Relaxed crystal structures

LaHSe (P-6m2), relaxed in r2SCAN:
{"group": "P-6m2", "cell": {"a": 4.094, "c": 4.128}, "sites": [["La", "1a", 0, 0, 0], ["H", "1c", "1/3", "2/3", 0], ["Se", "1f", "2/3", "1/3", 0.5]]}

LaSeF (P63/mmc), relaxed in r2SCAN:
{"group": "P6_3/mmc", "cell": {"a": 4.221, "c": 8.249}, "sites": [["La", "2c", "1/3", "2/3", 0.25], ["F", "2d", "1/3", "2/3", 0.75], ["Se", "2a", 0, 0, 0]]}

LuHSe (P63/mmc), relaxed in r2SCAN:
{"group": "P6_3/mmc", "cell": {"a": 3.744, "c": 7.749}, "sites": [["Lu", "2c", "1/3", "2/3", 0.25], ["H", "2d", "1/3", "2/3", 0.75], ["Se", "2a", 0, 0, 0]]}

LuHSe (P-6m2), relaxed in r2SCAN:
{"group": "P-6m2", "cell": {"a": 3.746, "c": 11.587}, "sites": [["Lu", "1c", "1/3", "2/3", 0], ["Lu", "2i", "2/3", "1/3", 0.3341], ["H", "1e", "2/3", "1/3", 0], ["H", "2h", "1/3", "2/3", 0.336], ["Se", "2g", 0, 0, 0.1672], ["Se", "1b", 0, 0, 0.5]]}

LaSeF (P4/nmm), relaxed in r2SCAN:
{"group": "P4/nmm", "origin": 2, "cell": {"a": 4.156, "c": 7.165}, "sites": [["La", "2c", 0.25, 0.25, 0.2183], ["F", "2a", 0.75, 0.25, 0], ["Se", "2c", 0.25, 0.25, 0.6514]]}
